Relaxed crystal structures

BaMg8Cd7O16 (P-1), relaxed in r2SCANh:
{"group": "P-1", "cell": {"a": 7.178, "b": 7.181, "c": 8.4, "alpha": 65.3, "beta": 75.39, "gamma": 71.48}, "sites": [["Ba", "1a", 0, 0, 0], ["Mg", "2i", 0.062, 0.4455, 0.6818], ["Mg", "2i", 0.1948, 0.3127, 0.0653], ["Mg", "2i", 0.3158, 0.1879, 0.4353], ["Mg", "2i", 0.4422, 0.0666, 0.8032], ["Cd", "1h", 0.5, 0.5, 0.5], ["Cd", "2i", 0.1245, 0.8745, 0.3796], ["Cd", "2i", 0.2499, 0.7465, 0.7488], ["Cd", "2i", 0.3814, 0.6235, 0.1267], ["O", "2i", 0.0454, 0.2328, 0.3339], ["O", "2i", 0.0945, 0.617, 0.0434], ["O", "2i", 0.1805, 0.118, 0.6894], ["O", "2i", 0.2041, 0.5215, 0.4109], ["O", "2i", 0.3097, 0.983, 0.0973], ["O", "2i", 0.3266, 0.3879, 0.7885], ["O", "2i", 0.4184, 0.855, 0.4647], ["O", "2i", 0.4624, 0.2636, 0.1666]]}

Mg8Cd8O15Se (P1), relaxed in r2SCANh:
{"group": "P1", "cell": {"a": 7.212, "b": 7.207, "c": 8.452, "alpha": 114.61, "beta": 104.62, "gamma": 71.67}, "sites": [["Mg", "1a", 0, 0, 0], ["Mg", "1a", 0.5076, 0.4955, 0.4999], ["Mg", "1a", 0.7808, 0.2354, 0.7223], ["Mg", "1a", 0.2601, 0.7413, 0.246], ["Mg", "1a", 0.1366, 0.871, 0.6185], ["Mg", "1a", 0.649, 0.3804, 0.1561], ["Mg", "1a", 0.8859, 0.1151, 0.3681], ["Mg", "1a", 0.3579, 0.6588, 0.8808], ["Cd", "1a", 0.1708, 0.3105, 0.9443], ["Cd", "1a", 0.6957, 0.8157, 0.4398], ["Cd", "1a", 0.9588, 0.5579, 0.6863], ["Cd", "1a", 0.4489, 0.0645, 0.1811], ["Cd", "1a", 0.3104, 0.1685, 0.5321], ["Cd", "1a", 0.8166, 0.686, 0.0645], ["Cd", "1a", 0.0758, 0.4422, 0.3179], ["Cd", "1a", 0.5819, 0.9007, 0.8023], ["Se", "1a", 0.4815, 0.2828, 0.8446], ["O", "1a", 0.9031, 0.3291, 0.0321], ["O", "1a", 0.9922, 0.7928, 0.3485], ["O", "1a", 0.4026, 0.8153, 0.5137], ["O", "1a", 0.241, 0.5552, 0.6021], ["O", "1a", 0.6635, 0.569, 0.7672], ["O", "1a", 0.7468, 0.0442, 0.1076], ["O", "1a", 0.1493, 0.0747, 0.2659], ["O", "1a", 0.6216, 0.1679, 0.4665], ["O", "1a", 0.0265, 0.194, 0.6351], ["O", "1a", 0.1061, 0.6791, 0.9795], ["O", "1a", 0.5248, 0.7097, 0.1511], ["O", "1a", 0.3699, 0.4215, 0.2353], ["O", "1a", 0.7841, 0.4549, 0.4038], ["O", "1a", 0.8754, 0.9176, 0.7209], ["O", "1a", 0.2695, 0.9538, 0.8991]]}

Mg8Cd7SnO16 (P-1), relaxed in r2SCANh:
{"group": "P-1", "cell": {"a": 7.13, "b": 7.131, "c": 8.316, "alpha": 65.38, "beta": 75.5, "gamma": 71.34}, "sites": [["Mg", "2i", 0.0605, 0.4357, 0.6908], ["Mg", "2i", 0.1857, 0.3117, 0.0643], ["Mg", "2i", 0.31, 0.1865, 0.4371], ["Mg", "2i", 0.4367, 0.0582, 0.8155], ["Cd", "1a", 0, 0, 0], ["Cd", "2i", 0.1237, 0.8747, 0.3747], ["Cd", "2i", 0.2506, 0.7499, 0.7503], ["Cd", "2i", 0.3758, 0.6248, 0.1242], ["Sn", "1h", 0.5, 0.5, 0.5], ["O", "2i", 0.0427, 0.2348, 0.3345], ["O", "2i", 0.0815, 0.6409, 0.0387], ["O", "2i", 0.1701, 0.1091, 0.711], ["O", "2i", 0.1984, 0.5126, 0.413], ["O", "2i", 0.2957, 0.9821, 0.0869], ["O", "2i", 0.3237, 0.3843, 0.7984], ["O", "2i", 0.4183, 0.8695, 0.4572], ["O", "2i", 0.4547, 0.2662, 0.165]]}

Mg9Cd7O16 (P-1), no spin, relaxed in r2SCANh:
{"group": "P-1", "cell": {"a": 7.031, "b": 7.032, "c": 8.25, "alpha": 65.22, "beta": 75.42, "gamma": 71.84}, "sites": [["Mg", "2i", 0.0653, 0.4389, 0.6848], ["Mg", "2i", 0.1891, 0.3129, 0.0614], ["Mg", "2i", 0.3144, 0.1901, 0.4375], ["Mg", "2i", 0.4381, 0.0666, 0.8097], ["Cd", "1a", 0, 0, 0], ["Cd", "2i", 0.1272, 0.8753, 0.3752], ["Cd", "2i", 0.2495, 0.7499, 0.7493], ["Cd", "2i", 0.3744, 0.6253, 0.1262], ["Mg", "1h", 0.5, 0.5, 0.5], ["O", "2i", 0.0491, 0.236, 0.3352], ["O", "2i", 0.0778, 0.6378, 0.042], ["O", "2i", 0.1695, 0.1113, 0.7082], ["O", "2i", 0.2183, 0.5158, 0.4194], ["O", "2i", 0.2947, 0.9899, 0.0813], ["O", "2i", 0.34, 0.3974, 0.7734], ["O", "2i", 0.4251, 0.8422, 0.4628], ["O", "2i", 0.4553, 0.2623, 0.1648]]}

Mg8Cd8O15Te (P1), relaxed in r2SCANh:
{"group": "P1", "cell": {"a": 7.267, "b": 7.237, "c": 8.586, "alpha": 114.17, "beta": 104.59, "gamma": 71.77}, "sites": [["Mg", "1a", 0, 0, 0], ["Mg", "1a", 0.5155, 0.4878, 0.4945], ["Mg", "1a", 0.7899, 0.22, 0.693], ["Mg", "1a", 0.2669, 0.7328, 0.2427], ["Mg", "1a", 0.1429, 0.8646, 0.612], ["Mg", "1a", 0.6634, 0.3754, 0.1648], ["Mg", "1a", 0.8978, 0.1019, 0.3592], ["Mg", "1a", 0.3429, 0.6703, 0.8884], ["Cd", "1a", 0.1632, 0.3038, 0.9384], ["Cd", "1a", 0.7039, 0.8077, 0.4336], ["Cd", "1a", 0.9718, 0.551, 0.6796], ["Cd", "1a", 0.4561, 0.0618, 0.1736], ["Cd", "1a", 0.3173, 0.1525, 0.5186], ["Cd", "1a", 0.8203, 0.6797, 0.0609], ["Cd", "1a", 0.0888, 0.4385, 0.3194], ["Cd", "1a", 0.5897, 0.8762, 0.7899], ["Te", "1a", 0.4912, 0.2752, 0.8417], ["O", "1a", 0.9152, 0.3307, 0.0476], ["O", "1a", 1.0001, 0.785, 0.3435], ["O", "1a", 0.4121, 0.8042, 0.5069], ["O", "1a", 0.2489, 0.5564, 0.6019], ["O", "1a", 0.6893, 0.5519, 0.7551], ["O", "1a", 0.7564, 0.0385, 0.1082], ["O", "1a", 0.1577, 0.0657, 0.2611], ["O", "1a", 0.6302, 0.1586, 0.4544], ["O", "1a", 0.0375, 0.181, 0.6226], ["O", "1a", 0.1048, 0.679, 0.9785], ["O", "1a", 0.5284, 0.7105, 0.1475], ["O", "1a", 0.3806, 0.4171, 0.2362], ["O", "1a", 0.7951, 0.4519, 0.4037], ["O", "1a", 0.8831, 0.9134, 0.7119], ["O", "1a", 0.2695, 0.9539, 0.8984]]}

SrMg8Cd7O16 (P-1), relaxed in r2SCANh:
{"group": "P-1", "cell": {"a": 7.13, "b": 7.131, "c": 8.334, "alpha": 65.3, "beta": 75.46, "gamma": 71.51}, "sites": [["Sr", "1a", 0, 0, 0], ["Mg", "2i", 0.0629, 0.4418, 0.6843], ["Mg", "2i", 0.1897, 0.3155, 0.0635], ["Mg", "2i", 0.3134, 0.1874, 0.4379], ["Mg", "2i", 0.4418, 0.0636, 0.8094], ["Cd", "1h", 0.5, 0.5, 0.5], ["Cd", "2i", 0.1249, 0.875, 0.3773], ["Cd", "2i", 0.2506, 0.7488, 0.7489], ["Cd", "2i", 0.3783, 0.6238, 0.126], ["O", "2i", 0.0451, 0.2342, 0.3347], ["O", "2i", 0.0859, 0.6293, 0.0415], ["O", "2i", 0.1754, 0.1136, 0.7002], ["O", "2i", 0.2043, 0.518, 0.4132], ["O", "2i", 0.3023, 0.9842, 0.09], ["O", "2i", 0.3285, 0.3895, 0.7891], ["O", "2i", 0.4192, 0.8581, 0.4617], ["O", "2i", 0.4576, 0.2649, 0.1659]]}

Mg8Cd8O15S (P1), relaxed in r2SCANh:
{"group": "P1", "cell": {"a": 7.179, "b": 7.178, "c": 8.406, "alpha": 114.68, "beta": 104.58, "gamma": 71.66}, "sites": [["Mg", "1a", 0, 0, 0], ["Mg", "1a", 0.5049, 0.4977, 0.5003], ["Mg", "1a", 0.7749, 0.2405, 0.7318], ["Mg", "1a", 0.257, 0.7445, 0.2471], ["Mg", "1a", 0.1333, 0.8728, 0.6203], ["Mg", "1a", 0.6426, 0.3807, 0.15], ["Mg", "1a", 0.8818, 0.1192, 0.3706], ["Mg", "1a", 0.3635, 0.6522, 0.8784], ["Cd", "1a", 0.1741, 0.3123, 0.9437], ["Cd", "1a", 0.6926, 0.8169, 0.4403], ["Cd", "1a", 0.9529, 0.5602, 0.6873], ["Cd", "1a", 0.4454, 0.0648, 0.1831], ["Cd", "1a", 0.3093, 0.1749, 0.539], ["Cd", "1a", 0.815, 0.6878, 0.0647], ["Cd", "1a", 0.0712, 0.4422, 0.3164], ["Cd", "1a", 0.577, 0.9107, 0.8057], ["S", "1a", 0.4783, 0.2846, 0.8452], ["O", "1a", 0.8993, 0.3285, 0.0272], ["O", "1a", 0.989, 0.7952, 0.3499], ["O", "1a", 0.399, 0.8193, 0.516], ["O", "1a", 0.238, 0.5537, 0.6017], ["O", "1a", 0.6548, 0.5739, 0.7699], ["O", "1a", 0.7428, 0.0462, 0.1068], ["O", "1a", 0.1468, 0.0768, 0.2679], ["O", "1a", 0.6173, 0.1705, 0.4698], ["O", "1a", 0.0225, 0.1979, 0.639], ["O", "1a", 0.1059, 0.6783, 0.9795], ["O", "1a", 0.5228, 0.7082, 0.1506], ["O", "1a", 0.3658, 0.4228, 0.2338], ["O", "1a", 0.779, 0.4552, 0.4023], ["O", "1a", 0.871, 0.9189, 0.723], ["O", "1a", 0.2687, 0.9533, 0.8988]]}

CaMg8Cd7O16 (P-1), relaxed in r2SCANh:
{"group": "P-1", "cell": {"a": 7.087, "b": 7.087, "c": 8.29, "alpha": 75.48, "beta": 65.31, "gamma": 71.59}, "sites": [["Ca", "1a", 0, 0, 0], ["Mg", "2i", 0.0622, 0.4403, 0.8126], ["Mg", "2i", 0.1872, 0.3118, 0.4392], ["Mg", "2i", 0.3151, 0.1873, 0.0629], ["Mg", "2i", 0.4386, 0.0629, 0.6866], ["Cd", "1h", 0.5, 0.5, 0.5], ["Cd", "2i", 0.1248, 0.875, 0.6245], ["Cd", "2i", 0.2501, 0.7493, 0.2504], ["Cd", "2i", 0.3757, 0.6242, 0.8746], ["O", "2i", 0.0154, 0.7051, 0.9144], ["O", "2i", 0.1097, 0.1702, 0.71], ["O", "2i", 0.1399, 0.5799, 0.5401], ["O", "2i", 0.2356, 0.0449, 0.3351], ["O", "2i", 0.2649, 0.4544, 0.1655], ["O", "2i", 0.36, 0.9193, 0.96], ["O", "2i", 0.3898, 0.3296, 0.7901], ["O", "2i", 0.4851, 0.7953, 0.5847]]}

Mg8Cd7ZnO16 (P-1), relaxed in r2SCANh:
{"group": "P-1", "cell": {"a": 7.035, "b": 7.037, "c": 8.25, "alpha": 65.2, "beta": 75.4, "gamma": 71.78}, "sites": [["Mg", "2i", 0.0664, 0.4385, 0.6851], ["Mg", "2i", 0.1883, 0.3126, 0.0628], ["Mg", "2i", 0.3139, 0.1911, 0.4377], ["Mg", "2i", 0.4382, 0.0663, 0.8097], ["Cd", "1a", 0, 0, 0], ["Cd", "2i", 0.1276, 0.8745, 0.3755], ["Cd", "2i", 0.2502, 0.7497, 0.7489], ["Cd", "2i", 0.3745, 0.6253, 0.1265], ["Zn", "1h", 0.5, 0.5, 0.5], ["O", "2i", 0.0483, 0.236, 0.3354], ["O", "2i", 0.0779, 0.6379, 0.0417], ["O", "2i", 0.1696, 0.1111, 0.7085], ["O", "2i", 0.2156, 0.5155, 0.4187], ["O", "2i", 0.2948, 0.9896, 0.0818], ["O", "2i", 0.339, 0.3964, 0.775], ["O", "2i", 0.4246, 0.8457, 0.4623], ["O", "2i", 0.4549, 0.263, 0.1648]]}

PbMg8Cd7O16 (P-1), relaxed in r2SCANh:
{"group": "P-1", "cell": {"a": 7.145, "b": 7.149, "c": 8.342, "alpha": 65.34, "beta": 75.46, "gamma": 71.4}, "sites": [["Pb", "1a", 0, 0, 0], ["Mg", "2i", 0.0627, 0.4425, 0.684], ["Mg", "2i", 0.1911, 0.3129, 0.0633], ["Mg", "2i", 0.315, 0.1881, 0.4351], ["Mg", "2i", 0.4395, 0.065, 0.8077], ["Cd", "1h", 0.5, 0.5, 0.5], ["Cd", "2i", 0.1244, 0.8749, 0.3772], ["Cd", "2i", 0.2495, 0.7489, 0.7493], ["Cd", "2i", 0.3781, 0.6247, 0.1257], ["O", "2i", 0.0454, 0.2332, 0.3345], ["O", "2i", 0.0862, 0.6243, 0.0432], ["O", "2i", 0.1784, 0.1169, 0.696], ["O", "2i", 0.2042, 0.5195, 0.412], ["O", "2i", 0.3059, 0.9858, 0.0907], ["O", "2i", 0.3286, 0.3898, 0.7887], ["O", "2i", 0.4185, 0.8576, 0.4624], ["O", "2i", 0.4594, 0.2648, 0.1657]]}
